Relaxed crystal structures

Ag2GeTe3 (Cc), relaxed in r2SCAN+rVV10:
{"group": "Cc", "cell": {"a": 7.506, "b": 13.506, "c": 7.537, "beta": 106.65}, "sites": [["Ag", "4a", 0.375, 0.2349, 0.625], ["Ag", "4a", 0.423, 0.4052, 0.1772], ["Ge", "4a", 0.3772, 0.0816, 0.1322], ["Te", "4a", 1.0255, 0.427, 1.0027], ["Te", "4a", 0.0208, 0.0844, 0.0557], ["Te", "4a", 0.4975, 0.2382, 0.0091]]}

NaLa3GeTe3 (Pm-3m), relaxed in r2SCAN+rVV10:
{"group": "Pm-3m", "cell": {"a": 6.406}, "sites": [["Na", "1a", 0, 0, 0], ["Ge", "1b", 0.5, 0.5, 0.5], ["La", "3c", 0, 0.5, 0.5], ["Te", "3d", 0.5, 0, 0]]}

NaAc3GeTe3 (Pm-3m), relaxed in r2SCAN+rVV10:
{"group": "Pm-3m", "cell": {"a": 6.615}, "sites": [["Na", "1a", 0, 0, 0], ["Ge", "1b", 0.5, 0.5, 0.5], ["Ac", "3c", 0, 0.5, 0.5], ["Te", "3d", 0.5, 0, 0]]}

AgCdAuGeTe4 (I-4), relaxed in r2SCAN:
{"group": "I-4", "cell": {"a": 6.367, "c": 12.611}, "sites": [["Cd", "2a", 0, 0, 0], ["Au", "2c", 0, 0.5, 0.25], ["Ag", "2d", 0, 0.5, 0.75], ["Ge", "2b", 0, 0, 0.5], ["Te", "8g", 0.2631, 0.2687, 0.1259]]}
